Relaxed structures from a DFT study of an O vacancy near the interface of amorphous ZrO2 on amorphous Al2O3

They can include metastable forms and reference structures, such as a clean host or a free molecule. Learned potentials proposed many of the starting structures, and made any amorphous part.

A periodic cell (Al52O157Zr40, charge +1, net moment 1 μB), relaxed in r2SCAN:
249
Lattice="11 0 0 0 11 0 0 0 23.5601" pbc="T T T"
Al 3.322 7.095 0.026
O 0.707 4.495 0.085
Zr 0.038 6.582 0.089
Zr 4.602 2.231 0.399
O 9.65 3.062 0.508
O 3.717 5.335 0.502
O 7.212 7.283 0.483
Zr 1.224 9.444 0.6
Zr 8.137 1.776 0.812
Zr 4.635 9.899 0.934
O 10.222 8.318 1.065
Zr 8.15 8.924 1.057
O 1.733 7.487 1.241
O 4.456 7.68 1.345
O 8.658 10.952 1.446
O 0.9 1.884 1.622
O 7.411 4.957 1.587
O 6.392 9.778 1.754
O 4.173 0.962 1.874
Zr 5.332 5.711 1.865
O 4.967 3.592 1.988
Zr 10.978 3.846 2.14
O 10.219 5.85 2.107
O 3.046 9.754 2.179
O 6.869 1.532 2.526
O 0.665 9.846 2.519
Zr 2.042 0.592 2.787
O 1.606 4.266 3.068
Zr 2.98 7.869 3.144
Zr 10.63 7.995 3.116
O 8.546 8.902 3.123
O 3.932 6.093 3.345
Zr 8.25 5.309 3.414
O 6.628 6.672 3.362
Zr 7.457 10.772 3.473
Zr 5.183 2.346 3.608
O 9.481 3.576 3.554
O 1.304 7.004 3.867
O 3.346 1.504 4.117
O 9.101 0.736 4.204
O 6.926 3.882 4.217
O 9.383 6.906 4.415
O 6.073 9.556 4.428
O 0.991 0.778 4.496
Zr 2.623 4.997 4.614
O 4.383 3.888 4.682
Zr 7.446 7.928 4.86
O 3.43 8.633 4.915
O 10.914 8.901 5.014
O 6.527 1.397 5.106
Zr 8.378 2.49 5.056
Zr 10.432 10.805 5.527
O 1.822 3.386 5.648
O 8.473 9.658 5.629
O 7.496 5.947 5.692
Zr 2.365 1.399 6.008
Zr 5.769 4.773 5.983
Zr 10.844 7.125 6.147
Zr 4.767 9.453 6.128
O 1.557 5.909 6.188
O 4.19 0.424 6.291
O 10.057 1.958 6.296
O 10.151 5.137 6.308
O 4.115 5.971 6.385
O 6.494 8.301 6.637
O 7.688 3.422 6.738
O 1.325 10.838 6.776
O 4.85 3.254 7.187
Zr 0.715 4.094 7.218
Zr 5.776 1.417 7.447
O 1.089 8.067 7.495
O 7.801 0.791 7.631
Zr 8.453 5.208 7.553
Zr 7.82 9.679 7.572
O 9.941 10.44 7.57
Zr 2.839 6.881 7.744
O 9.348 7.315 7.653
O 1.581 2.306 7.914
O 3.746 8.737 7.909
O 5.838 10.351 7.918
O 6.386 5.301 7.963
Zr 9.561 1.597 8.272
O 9.993 3.715 8.442
Zr 0.759 9.87 8.474
O 1.511 5.413 8.566
O 3.998 1.001 8.867
Zr 5.089 4.196 9.047
O 6.191 2.41 9.229
O 4.097 6.045 9.41
O 0.017 0.726 9.529
O 8.408 9.286 9.49
Zr 4.329 10.04 9.521
O 8.589 5.577 9.575
Zr 2.266 1.773 9.793
O 3.21 3.647 9.789
O 2.216 10.424 9.824
Zr 9.477 7.44 9.922
O 8.936 2.152 10.14
O 5.805 8.495 10.13
O 0.067 8.714 10.059
O 2.3 7.405 10.238
Zr 2.104 5.334 10.521
O 0.82 3.69 10.635
Zr 9.611 4.041 10.629
O 5.84 10.949 10.672
Zr 5.661 1.883 11.137
O 5.603 4.043 11.079
O 10.675 6.061 11.083
Zr 4.513 7.262 11.065
Zr 7.296 9.617 11.189
O 3.735 1.599 11.445
O 3.7 9.101 11.441
Zr 10.196 0.838 11.48
O 8.476 7.851 11.601
Zr 1.583 8.948 11.576
O 1.311 1.425 11.758
O 8.219 0.339 11.945
O 8.259 4.451 12.144
O 3.277 5.929 12.193
O 6.199 6.566 12.198
O 10.192 2.721 12.282
Al 6.538 4.831 12.285
O 10.969 10.099 12.302
Al 0.903 3.158 12.365
Al 2.768 1.215 12.91
Al 10.801 6.279 12.864
O 6.494 2.119 12.96
O 1.165 7.456 13.006
Al 7.577 7.349 13.126
O 0.732 4.788 13.174
O 6.979 9.102 13.164
O 2.141 10.463 13.393
Al 8.129 1.339 13.533
O 2.251 2.894 13.534
O 9.136 6.31 13.674
O 4.281 0.636 13.812
Al 2.791 6.593 13.804
O 9.836 0.737 13.857
O 6.638 4.631 14.045
Al 8.425 4.553 14.138
O 3.587 8.192 14.139
Al 0.348 10.673 14.061
Al 5.642 1.529 14.424
Al 3.607 10.013 14.426
O 8.66 2.821 14.467
O 7.049 0.464 14.731
O 4.408 5.873 14.664
Al 1.554 4.081 14.822
Al 6.879 9.693 14.839
O 6.802 7.324 14.902
O 0.879 1.195 15.068
Al 10.243 2.12 15.086
O 1.972 5.825 15.231
Al 4.939 7.54 15.19
Al 5.422 4.619 15.307
O 10.848 3.835 15.449
O 5.211 9.496 15.45
O 10.84 9.633 15.388
O 5.234 2.823 15.568
O 8.25 9.178 15.827
O 3.088 10.793 15.944
O 8.435 5.21 15.952
Al 8.22 7.31 16.086
Al 2.212 1.331 16.213
O 2.405 3.19 16.156
O 9.996 7.07 16.36
O 9.665 1.22 16.503
Al 9.347 10.417 16.535
Al 10.248 5.179 16.578
Al 0.075 8.44 16.667
O 4.347 7.371 16.855
Al 2.265 6.234 16.975
O 5.869 4.884 17.059
Al 4.381 10.297 17.163
Al 5.515 2.414 17.336
O 1.645 7.903 17.319
O 5.302 0.743 17.445
O 7.261 2.837 17.543
Al 7.662 4.641 17.491
O 0.723 5.478 17.505
O 7.368 7.169 17.672
Al 8.539 1.657 17.757
O 10.363 9.672 17.801
O 8.058 10.974 17.821
O 2.498 1.547 17.921
Al 2.527 3.39 17.946
Al 5.631 7.635 18.005
O 9.567 4.347 18.07
O 3.202 5.174 18.065
O 5.578 9.358 18.216
O 3.002 10.058 18.37
O 4.411 3.165 18.597
Al 4.918 4.984 18.628
Al 2.164 8.64 18.851
Al 6.945 10.219 18.911
O 1.139 3.537 19.107
Al 0.124 5.052 19.181
O 7.603 5.104 19.235
O 9.151 2.06 19.337
Al 2.705 0.495 19.415
O 5.324 6.588 19.366
Al 8.019 6.942 19.438
Al 10.718 10.35 19.394
O 9.758 6.814 19.547
O 0.877 0.606 19.698
O 7.707 8.832 19.724
Al 8.799 3.838 19.764
O 0.709 8.963 19.818
O 1.149 6.232 20.102
O 3.079 7.919 20.149
O 6.751 0.411 20.296
Al 0.981 2.279 20.323
O 2.733 1.987 20.46
Al 3.973 3.202 20.544
O 5.35 4.433 20.46
Al 0.001 7.517 20.519
O 9.513 10.783 20.578
Al 8.316 1.268 20.742
O 10.22 4.315 20.706
O 3.797 10.628 20.718
Al 2.696 6.305 20.958
O 7.859 3.039 21.09
Al 5.726 6.083 21.177
O 7.293 6.937 21.18
O 2.972 4.516 21.31
Al 5.3 0.298 21.408
Al 7.294 8.68 21.438
Al 3.983 8.887 21.364
O 5.059 2.218 21.573
Al 6.371 3.462 21.839
O 5.691 9.345 21.753
O 4.327 6.959 21.941
O 0.33 2.423 21.998
O 10.925 7.976 22.216
Al 9.655 10.615 22.32
O 8.575 1.002 22.513
Al 10.275 3.881 22.498
O 6.353 5.069 22.62
O 1.948 6.364 22.611
O 8.464 9.327 22.602
O 9.389 5.473 22.955
O 3.133 8.998 23.038
Al 2.454 4.511 23.059
O 0.249 10.957 23.074
O 5.091 0.351 23.182
Al 1.097 1.626 23.411
O 2.685 2.676 23.359
O 6.567 2.661 23.487
Al 7.736 5.702 23.522

A periodic cell (Al52O157Zr40, charge +2), relaxed in r2SCAN:
249
Lattice="11 0 0 0 11 0 0 0 23.5601" pbc="T T T"
Al 0.958 2.426 0.016
Al 7.775 5.655 0.04
Zr 0.11 6.384 0.102
O 0.935 4.325 0.28
O 3.818 5.329 0.436
Zr 4.636 2.338 0.51
O 9.921 2.866 0.476
Zr 1.24 9.332 0.466
Zr 4.819 9.678 0.545
O 7.268 7.244 0.558
Zr 8.226 1.785 0.857
O 1.812 7.396 1.082
O 10.292 8.199 1.099
Zr 8.262 8.855 1.096
O 4.471 7.679 1.214
O 8.686 10.955 1.485
O 7.522 4.906 1.646
O 3.074 9.985 1.599
O 1.107 1.822 1.694
O 6.422 9.76 1.656
Zr 5.356 5.774 1.908
O 5.068 3.734 2.031
O 4.227 1.245 2.071
O 10.347 5.767 2.124
Zr 0.036 3.845 2.334
O 0.967 9.599 2.537
O 6.986 1.651 2.592
Zr 2.229 0.603 2.875
Zr 2.984 8.069 2.936
O 1.654 4.272 3.18
Zr 10.742 7.91 3.154
O 8.571 8.927 3.16
O 3.949 6.299 3.318
Zr 7.433 10.802 3.336
O 6.66 6.654 3.376
Zr 8.238 5.261 3.513
Zr 5.169 2.481 3.691
O 9.475 3.507 3.654
O 1.479 6.994 3.726
O 3.318 1.649 4.239
O 6.926 3.912 4.344
O 9.421 6.851 4.388
O 8.935 0.531 4.503
O 1.003 0.754 4.5
O 3.498 9.124 4.524
O 6.242 9.677 4.506
O 4.365 4.084 4.652
Zr 2.602 5.248 4.659
Zr 7.45 7.946 4.89
O 0.076 8.872 4.968
O 6.373 1.53 5.206
Zr 8.324 2.442 5.186
Zr 10.527 10.722 5.582
O 1.85 3.541 5.704
O 7.466 5.998 5.767
O 8.814 9.064 5.947
Zr 5.679 4.916 6.024
Zr 2.305 1.504 6.075
Zr 4.698 9.533 6.119
O 1.389 6.09 6.187
O 4.113 0.479 6.339
O 10.101 2.056 6.326
O 3.991 6.129 6.344
Zr 10.555 7.26 6.295
O 10.029 5.226 6.393
O 6.389 8.362 6.621
O 1.299 10.883 6.833
O 7.701 3.381 6.866
O 4.798 3.336 7.173
Zr 0.629 4.167 7.186
Zr 5.736 1.471 7.407
O 7.777 0.783 7.497
O 0.913 8.149 7.579
Zr 7.783 9.668 7.63
O 9.912 10.529 7.613
Zr 8.373 5.188 7.686
Zr 2.667 6.964 7.787
O 3.63 8.822 7.823
O 1.536 2.382 7.933
O 9.23 7.251 7.891
O 5.784 10.404 7.911
O 6.3 5.357 7.992
Zr 9.496 1.647 8.265
O 9.949 3.755 8.505
O 1.44 5.429 8.568
Zr 0.698 9.95 8.566
O 3.933 1.045 8.882
Zr 5.016 4.212 9.067
O 6.146 2.433 9.214
O 4.035 6.076 9.389
O 8.356 9.339 9.523
Zr 4.282 10.083 9.505
O 10.989 0.805 9.551
O 8.484 5.544 9.709
Zr 2.211 1.824 9.81
O 3.154 3.698 9.812
O 2.181 10.464 9.879
Zr 9.44 7.431 10.007
O 5.763 8.522 10.09
O 10.995 8.774 10.129
O 8.869 2.148 10.158
O 2.234 7.447 10.164
Zr 2.039 5.367 10.525
O 0.785 3.696 10.663
Zr 9.571 4.021 10.668
O 5.785 10.97 10.676
Zr 4.499 7.27 11.033
Zr 5.632 1.908 11.13
O 5.572 4.064 11.086
O 10.66 6.075 11.106
Zr 7.231 9.643 11.22
O 3.703 1.662 11.449
O 3.67 9.093 11.433
Zr 10.167 0.833 11.501
O 8.42 7.893 11.644
Zr 1.555 8.963 11.601
O 1.282 1.43 11.781
O 8.195 0.328 11.979
O 8.234 4.444 12.203
O 3.232 5.976 12.162
O 6.167 6.574 12.202
O 10.161 2.709 12.309
Al 6.511 4.84 12.299
O 10.954 10.115 12.341
Al 0.876 3.158 12.387
Al 2.75 1.219 12.903
Al 10.774 6.287 12.894
O 6.489 2.122 12.952
O 1.14 7.466 13.017
Al 7.53 7.364 13.146
O 0.713 4.796 13.182
O 6.898 9.114 13.185
O 2.125 10.467 13.415
Al 8.114 1.341 13.562
O 2.231 2.893 13.552
O 9.107 6.332 13.687
O 4.288 0.61 13.751
Al 2.764 6.605 13.788
O 9.812 0.734 13.896
Al 8.394 4.543 14.14
O 6.598 4.603 14.061
O 3.577 8.195 14.139
Al 0.331 10.679 14.09
Al 5.62 1.523 14.385
Al 3.61 10.017 14.413
O 8.635 2.816 14.509
O 4.385 5.848 14.632
O 7.015 0.47 14.758
Al 1.544 4.093 14.824
O 6.776 7.318 14.909
Al 6.857 9.695 14.863
O 0.863 1.193 15.099
Al 10.226 2.115 15.114
O 1.968 5.834 15.22
Al 4.917 7.511 15.173
Al 5.371 4.579 15.301
O 10.844 3.828 15.439
O 10.832 9.631 15.414
O 5.192 9.485 15.485
O 5.188 2.755 15.596
O 8.246 9.175 15.824
O 8.435 5.221 15.935
O 3.15 10.867 15.925
Al 8.214 7.303 16.076
Al 2.217 1.36 16.204
O 2.408 3.208 16.156
O 9.993 7.057 16.369
O 9.666 1.207 16.544
Al 10.265 5.181 16.555
Al 9.346 10.399 16.567
Al 0.065 8.425 16.676
O 4.28 7.3 16.832
O 5.867 4.894 17.021
Al 2.336 6.242 16.956
Al 4.365 10.278 17.159
Al 5.516 2.336 17.347
O 1.626 7.878 17.31
Al 7.649 4.624 17.431
O 7.24 2.824 17.478
O 0.774 5.429 17.463
O 5.364 0.662 17.665
Al 8.493 1.636 17.747
O 7.338 7.195 17.65
O 10.378 9.66 17.832
O 8.036 10.952 17.843
O 2.578 1.554 17.907
Al 2.57 3.395 17.936
O 9.599 4.312 18.022
Al 5.588 7.591 17.971
O 3.235 5.157 18.085
O 5.491 9.294 18.199
O 2.947 10.039 18.321
O 4.468 3.158 18.599
Al 4.973 4.961 18.611
Al 2.129 8.617 18.83
Al 6.788 10.29 18.869
O 1.21 3.48 19.124
Al 0.217 4.976 19.118
O 7.614 5.104 19.17
Al 2.762 0.468 19.372
O 8.967 2.1 19.363
O 5.359 6.55 19.351
Al 7.962 7.01 19.413
Al 10.762 10.329 19.419
O 9.682 6.981 19.543
O 0.932 0.595 19.695
Al 8.829 3.897 19.678
O 7.517 8.89 19.75
O 0.739 8.95 19.888
O 1.148 6.233 20.016
O 3.126 7.858 20.032
O 6.737 0.412 20.368
Al 1.117 2.234 20.357
O 2.862 1.924 20.467
Al 4.091 3.177 20.504
O 5.505 4.389 20.458
Al 10.986 7.479 20.527
O 10.235 4.418 20.582
O 3.923 10.561 20.623
O 9.536 10.783 20.582
Al 8.339 1.192 20.764
Al 2.717 6.249 20.836
O 3.066 4.484 21.199
Al 5.768 6.04 21.174
O 7.298 6.935 21.181
Al 3.995 8.821 21.258
Al 5.253 0.421 21.427
O 8.178 3.198 21.365
O 5.199 2.252 21.543
Al 7.256 8.673 21.472
O 0.283 2.49 21.917
Al 6.492 3.474 21.896
O 4.336 6.902 21.851
O 5.644 9.264 22.019
Al 9.863 3.714 22.208
O 10.953 7.799 22.263
Al 9.643 10.564 22.331
O 8.566 0.961 22.535
O 1.962 6.209 22.511
O 8.457 9.283 22.621
O 6.396 5.07 22.667
O 3.053 8.866 22.828
Al 2.589 4.523 22.986
O 9.403 5.305 22.996
O 0.185 10.701 23.114
O 4.928 0.443 23.185
O 2.776 2.732 23.302
O 6.632 2.634 23.532
Al 3.324 7.029 23.472

A periodic cell (Al52O157Zr40, charge +1, net moment 1 μB), relaxed in r2SCAN:
249
Lattice="11 0 0 0 11 0 0 0 23.5601" pbc="T T T"
Al 7.712 5.673 0.042
Zr 0.042 6.466 0.121
Al 3.298 7.176 0.082
O 0.898 4.399 0.274
Zr 4.65 2.259 0.389
O 9.796 2.934 0.458
O 3.786 5.452 0.53
Zr 1.111 9.44 0.488
O 7.128 7.235 0.561
Zr 8.191 1.726 0.851
O 10.163 8.231 1.071
Zr 8.103 8.895 1.075
Zr 4.557 9.944 1.074
O 1.713 7.493 1.238
O 4.411 7.772 1.421
O 8.679 10.907 1.424
O 0.997 1.967 1.672
O 7.424 4.933 1.652
O 6.38 9.815 1.77
O 4.153 1.052 1.886
Zr 5.347 5.773 1.903
O 4.981 3.633 1.987
O 10.214 5.801 2.134
Zr 0.01 3.877 2.309
O 6.889 1.525 2.53
O 0.762 9.81 2.483
O 3.332 9.843 2.681
Zr 2.077 0.578 2.805
Zr 10.634 8.029 3.107
O 8.52 8.911 3.135
O 1.6 4.319 3.222
Zr 2.97 7.907 3.249
O 3.933 6.117 3.376
O 6.636 6.686 3.397
Zr 8.249 5.308 3.473
Zr 7.428 10.756 3.519
Zr 5.179 2.356 3.586
O 9.477 3.576 3.639
O 1.249 7.054 3.913
O 9.102 0.739 4.18
O 3.355 1.533 4.152
O 6.928 3.865 4.239
O 9.385 6.924 4.422
O 0.996 0.789 4.506
O 6.036 9.517 4.455
O 4.424 3.886 4.699
Zr 2.712 5.023 4.721
Zr 7.451 7.929 4.891
O 10.883 8.943 5.014
O 6.519 1.36 5.098
Zr 8.352 2.463 5.077
O 3.428 8.377 5.148
Zr 10.425 10.835 5.533
O 8.431 9.707 5.625
O 1.88 3.403 5.726
O 7.513 5.936 5.698
Zr 2.373 1.399 6.023
Zr 5.814 4.724 6.01
Zr 10.867 7.142 6.124
O 1.57 5.931 6.213
Zr 4.769 9.421 6.168
O 4.174 0.388 6.314
O 10.032 1.95 6.305
O 10.173 5.154 6.324
O 4.117 5.876 6.449
O 7.676 3.434 6.746
O 6.508 8.287 6.675
O 1.317 10.845 6.787
O 4.847 3.229 7.201
Zr 0.724 4.112 7.251
Zr 5.755 1.4 7.482
O 1.082 8.083 7.499
Zr 8.472 5.223 7.567
O 9.342 7.33 7.648
Zr 7.82 9.688 7.587
O 9.931 10.447 7.576
O 7.789 0.803 7.656
Zr 2.846 6.901 7.741
O 1.53 2.295 7.948
O 5.835 10.338 7.946
O 6.401 5.294 7.985
O 3.754 8.735 7.98
Zr 9.558 1.601 8.289
O 9.98 3.724 8.449
Zr 0.749 9.879 8.48
O 1.509 5.44 8.584
O 3.991 1.011 8.883
Zr 5.071 4.208 9.047
O 6.181 2.421 9.243
O 4.089 6.057 9.426
O 8.408 9.3 9.503
O 10.989 0.714 9.553
O 8.593 5.591 9.586
Zr 4.317 10.052 9.556
Zr 2.243 1.781 9.809
O 3.194 3.652 9.793
O 2.201 10.439 9.839
Zr 9.474 7.455 9.924
O 0.063 8.72 10.069
O 8.929 2.163 10.153
O 5.8 8.508 10.16
O 2.291 7.414 10.271
Zr 2.09 5.344 10.538
O 0.809 3.686 10.64
Zr 9.602 4.048 10.637
O 5.839 10.966 10.688
Zr 5.636 1.898 11.141
O 5.58 4.056 11.081
O 10.675 6.065 11.085
Zr 4.497 7.272 11.075
Zr 7.29 9.626 11.2
Zr 10.179 0.846 11.498
O 3.713 1.601 11.46
O 3.688 9.119 11.459
O 8.471 7.86 11.606
Zr 1.57 8.961 11.586
O 1.293 1.428 11.774
O 8.21 0.348 11.962
O 8.239 4.454 12.147
O 3.272 5.931 12.2
O 6.189 6.575 12.204
O 10.181 2.735 12.302
Al 6.518 4.842 12.283
O 10.948 10.102 12.319
Al 0.893 3.163 12.374
Al 2.748 1.213 12.922
Al 10.794 6.288 12.864
O 6.476 2.117 12.964
O 1.153 7.466 13.016
Al 7.568 7.358 13.124
O 0.744 4.803 13.165
O 6.973 9.111 13.172
O 2.118 10.464 13.411
Al 8.109 1.339 13.548
O 2.238 2.893 13.547
O 9.128 6.314 13.665
O 4.263 0.623 13.813
Al 2.768 6.599 13.801
O 9.817 0.74 13.877
O 6.614 4.62 14.04
Al 8.406 4.552 14.12
O 3.57 8.195 14.142
Al 0.327 10.672 14.076
Al 5.619 1.523 14.415
Al 3.589 10.011 14.435
O 8.637 2.823 14.481
O 7.024 0.464 14.745
O 4.389 5.874 14.656
Al 1.548 4.088 14.827
O 6.781 7.333 14.899
Al 6.861 9.689 14.851
O 0.86 1.194 15.087
Al 10.227 2.125 15.093
O 1.963 5.833 15.234
Al 4.918 7.537 15.19
Al 5.387 4.607 15.288
O 10.835 3.844 15.424
O 10.824 9.635 15.41
O 5.192 9.488 15.468
O 5.182 2.808 15.561
O 8.239 9.18 15.833
O 8.416 5.236 15.919
O 3.072 10.797 15.955
Al 8.195 7.315 16.084
Al 2.192 1.333 16.23
O 2.383 3.187 16.166
O 9.975 7.076 16.366
O 9.653 1.224 16.52
Al 10.239 5.19 16.549
Al 9.34 10.415 16.549
Al 0.056 8.44 16.69
O 4.285 7.356 16.853
O 5.846 4.897 17.025
Al 2.288 6.252 16.973
Al 4.342 10.29 17.182
Al 5.478 2.39 17.32
Al 7.634 4.622 17.419
O 1.618 7.902 17.354
O 5.291 0.72 17.489
O 7.216 2.832 17.457
O 0.726 5.469 17.474
Al 8.472 1.652 17.721
O 7.309 7.184 17.656
O 10.364 9.688 17.826
O 8.024 10.967 17.809
O 2.515 1.552 17.937
Al 2.53 3.394 17.952
O 9.547 4.307 17.992
Al 5.57 7.622 18.012
O 3.203 5.157 18.053
O 5.521 9.341 18.234
O 2.956 10.064 18.389
O 4.433 3.169 18.61
Al 4.928 4.971 18.61
Al 2.118 8.65 18.887
Al 6.889 10.233 18.897
O 1.144 3.529 19.111
Al 0.163 5.051 19.14
O 7.578 5.095 19.16
O 8.965 2.11 19.335
Al 2.717 0.505 19.441
O 5.265 6.562 19.373
Al 7.991 6.954 19.391
Al 10.72 10.358 19.424
O 9.731 6.839 19.45
O 0.879 0.625 19.727
Al 8.805 3.894 19.663
O 7.669 8.841 19.702
O 0.67 8.958 19.883
O 1.169 6.248 20.056
O 3.067 7.961 20.174
O 6.72 0.448 20.284
Al 1.035 2.289 20.351
O 2.779 2.02 20.474
O 5.473 4.394 20.473
Al 10.951 7.464 20.493
O 9.46 10.8 20.548
Al 4.048 3.21 20.561
O 10.192 4.423 20.591
Al 8.296 1.234 20.738
O 3.784 10.652 20.739
Al 2.703 6.347 20.945
O 7.268 6.911 21.135
Al 5.7 6.071 21.204
O 8.132 3.196 21.329
O 3.08 4.585 21.282
Al 7.244 8.649 21.401
Al 3.969 8.914 21.398
Al 5.3 0.284 21.45
O 5.145 2.225 21.594
O 5.68 9.373 21.712
O 0.242 2.532 21.934
Al 6.459 3.48 21.888
O 4.331 7.011 21.961
Al 9.799 3.743 22.239
O 10.805 7.742 22.202
Al 9.529 10.549 22.297
O 8.472 0.953 22.502
O 1.962 6.353 22.613
O 8.383 9.251 22.596
O 6.336 5.076 22.667
O 9.338 5.347 22.998
O 0.087 10.687 22.992
Al 2.588 4.637 23.06
O 3.104 9.026 23.081
O 5.047 0.344 23.223
O 2.782 2.832 23.311
Al 0.986 2.509 23.55
O 6.634 2.667 23.524

A periodic cell (Al52O157Zr40), relaxed in r2SCAN:
249
Lattice="11 0 0 0 11 0 0 0 23.5601" pbc="T T T"
Al 7.691 5.676 0.035
Zr 0.013 6.515 0.114
Al 3.273 7.2 0.099
O 0.889 4.404 0.256
Zr 4.665 2.25 0.388
O 9.78 2.939 0.466
O 3.772 5.49 0.541
Zr 1.215 9.513 0.487
O 7.053 7.226 0.554
Zr 8.203 1.714 0.862
O 10.092 8.211 1.079
Zr 8.033 8.9 1.099
Zr 4.456 9.976 1.11
O 1.695 7.53 1.236
O 4.363 7.825 1.449
O 8.699 10.892 1.399
O 7.415 4.949 1.649
O 1.009 1.99 1.682
O 6.356 9.861 1.812
O 4.224 1.091 1.931
Zr 5.343 5.809 1.909
O 4.99 3.664 1.969
O 10.196 5.785 2.134
Zr 0.024 3.873 2.291
O 0.837 9.774 2.521
O 6.937 1.555 2.561
Zr 2.138 0.55 2.775
O 3.481 9.879 2.941
Zr 10.633 8.066 3.079
O 8.502 8.93 3.148
O 1.612 4.35 3.206
Zr 2.959 7.965 3.314
Zr 8.279 5.319 3.446
O 3.93 6.165 3.385
O 6.648 6.694 3.403
Zr 7.397 10.75 3.536
Zr 5.19 2.377 3.566
O 9.491 3.576 3.629
O 1.222 7.081 3.937
O 9.099 0.732 4.177
O 3.375 1.579 4.16
O 6.948 3.874 4.229
O 9.39 6.939 4.412
O 1.012 0.778 4.503
O 6.027 9.496 4.49
O 4.449 3.921 4.675
Zr 2.728 5.029 4.697
Zr 7.462 7.925 4.906
O 10.869 8.963 5.016
O 6.511 1.367 5.116
Zr 8.358 2.465 5.051
O 3.408 8.268 5.284
Zr 10.44 10.852 5.519
O 8.42 9.716 5.631
O 1.893 3.411 5.718
O 7.531 5.94 5.703
Zr 2.378 1.406 5.99
Zr 5.847 4.711 5.997
Zr 10.895 7.146 6.079
O 1.588 5.93 6.192
Zr 4.771 9.413 6.181
O 4.171 0.376 6.318
O 10.037 1.962 6.294
O 10.191 5.162 6.312
O 4.142 5.837 6.475
O 7.69 3.439 6.729
O 6.518 8.279 6.699
O 1.333 10.853 6.796
O 4.856 3.223 7.182
Zr 0.742 4.125 7.238
Zr 5.764 1.399 7.456
O 1.089 8.085 7.478
Zr 8.493 5.234 7.558
O 9.353 7.332 7.646
Zr 7.827 9.692 7.586
O 9.941 10.457 7.573
O 7.796 0.808 7.661
Zr 2.874 6.915 7.682
O 1.528 2.308 7.946
O 5.84 10.342 7.947
O 6.424 5.29 7.983
O 3.765 8.739 8.014
Zr 9.57 1.607 8.273
O 9.993 3.736 8.443
Zr 0.758 9.876 8.462
O 1.533 5.462 8.564
O 3.998 1.019 8.893
Zr 5.074 4.219 9.02
O 6.183 2.431 9.225
O 4.091 6.069 9.424
O 10.999 0.721 9.548
O 8.42 9.307 9.507
O 8.601 5.595 9.583
Zr 4.321 10.064 9.563
Zr 2.242 1.78 9.796
O 3.203 3.651 9.781
O 2.202 10.441 9.84
Zr 9.483 7.46 9.911
O 8.938 2.169 10.141
O 0.072 8.719 10.064
O 5.804 8.513 10.171
O 2.295 7.419 10.312
Zr 2.106 5.347 10.514
O 0.818 3.695 10.637
Zr 9.609 4.054 10.625
O 5.85 10.974 10.692
Zr 5.625 1.911 11.116
O 5.585 4.067 11.062
O 10.679 6.068 11.082
Zr 4.49 7.281 11.074
Zr 7.298 9.626 11.195
Zr 10.185 0.848 11.484
O 3.709 1.604 11.462
O 3.694 9.134 11.467
O 8.475 7.858 11.6
Zr 1.574 8.966 11.582
O 1.291 1.431 11.771
O 8.22 0.349 11.954
O 8.24 4.456 12.139
O 3.277 5.918 12.202
O 6.189 6.58 12.202
O 10.181 2.736 12.293
Al 6.52 4.848 12.267
O 10.942 10.102 12.316
Al 0.892 3.168 12.369
Al 2.743 1.213 12.919
O 6.47 2.111 12.945
Al 10.797 6.288 12.859
O 1.153 7.466 13.026
Al 7.571 7.358 13.117
O 0.733 4.799 13.175
O 6.983 9.111 13.172
O 2.112 10.463 13.408
Al 8.107 1.339 13.532
O 2.232 2.891 13.547
O 9.128 6.312 13.662
O 4.25 0.624 13.823
Al 2.765 6.594 13.796
O 9.813 0.739 13.877
O 6.614 4.623 14.027
Al 8.406 4.551 14.105
O 3.568 8.191 14.139
Al 0.32 10.669 14.071
Al 5.616 1.524 14.403
Al 3.582 10.007 14.431
O 8.633 2.822 14.471
O 7.023 0.466 14.733
O 4.39 5.877 14.659
Al 1.544 4.077 14.827
Al 6.863 9.692 14.847
O 6.782 7.327 14.895
O 0.854 1.185 15.089
Al 10.22 2.117 15.091
O 1.965 5.821 15.232
Al 4.92 7.538 15.187
Al 5.394 4.611 15.279
O 10.832 3.831 15.426
O 10.819 9.632 15.409
O 5.185 2.817 15.541
O 5.193 9.486 15.459
O 8.236 9.177 15.833
O 8.412 5.226 15.915
O 3.053 10.769 15.955
Al 8.193 7.307 16.078
Al 2.188 1.314 16.231
O 2.381 3.171 16.166
O 9.974 7.068 16.356
O 9.642 1.217 16.517
Al 10.23 5.175 16.546
Al 9.339 10.409 16.551
Al 0.051 8.433 16.687
O 4.297 7.37 16.852
O 5.848 4.885 17.022
Al 2.271 6.235 16.972
Al 4.343 10.278 17.174
Al 5.469 2.393 17.302
O 1.614 7.89 17.347
O 5.267 0.725 17.43
Al 7.637 4.6 17.416
O 7.21 2.815 17.457
O 0.715 5.452 17.469
Al 8.469 1.64 17.727
O 7.312 7.177 17.652
O 10.366 9.684 17.829
O 8.023 10.954 17.814
O 2.504 1.536 17.938
Al 2.532 3.378 17.953
O 9.537 4.274 17.981
O 3.201 5.151 18.042
Al 5.578 7.625 18.013
O 5.538 9.348 18.237
O 2.96 10.053 18.388
O 4.423 3.16 18.597
Al 4.925 4.963 18.606
Al 2.118 8.639 18.88
Al 6.917 10.206 18.922
O 1.141 3.517 19.109
Al 0.158 5.039 19.139
O 7.581 5.074 19.156
O 8.975 2.088 19.338
Al 2.717 0.494 19.445
O 5.274 6.555 19.363
O 9.742 6.788 19.39
Al 7.998 6.925 19.383
Al 10.719 10.344 19.44
O 0.879 0.611 19.736
Al 8.807 3.873 19.67
O 7.704 8.813 19.705
O 0.666 8.934 19.875
O 1.177 6.236 20.039
O 3.073 7.952 20.159
O 6.73 0.439 20.282
Al 1.032 2.281 20.357
O 2.776 2.017 20.472
O 5.463 4.385 20.456
Al 10.935 7.433 20.456
Al 4.041 3.209 20.573
O 10.194 4.408 20.594
O 9.461 10.774 20.568
Al 8.309 1.218 20.75
O 3.787 10.648 20.734
Al 2.702 6.35 20.949
O 7.274 6.887 21.127
Al 5.696 6.057 21.198
O 8.133 3.181 21.322
O 3.075 4.589 21.289
Al 7.256 8.625 21.405
Al 3.983 8.898 21.384
Al 5.305 0.266 21.456
O 5.149 2.215 21.587
O 5.693 9.362 21.659
O 0.255 2.526 21.947
Al 6.465 3.462 21.886
O 4.334 7.003 21.947
O 10.685 7.671 22.14
Al 9.814 3.746 22.265
Al 9.527 10.526 22.331
O 8.479 0.945 22.506
O 1.949 6.383 22.607
O 8.355 9.246 22.618
O 6.326 5.058 22.653
O 9.315 5.341 23.004
O 3.119 9.013 23.047
O 0.101 10.68 22.983
Al 2.579 4.662 23.071
O 5.05 0.326 23.229
O 2.81 2.861 23.313
O 6.641 2.654 23.522
Al 1.033 2.487 23.551
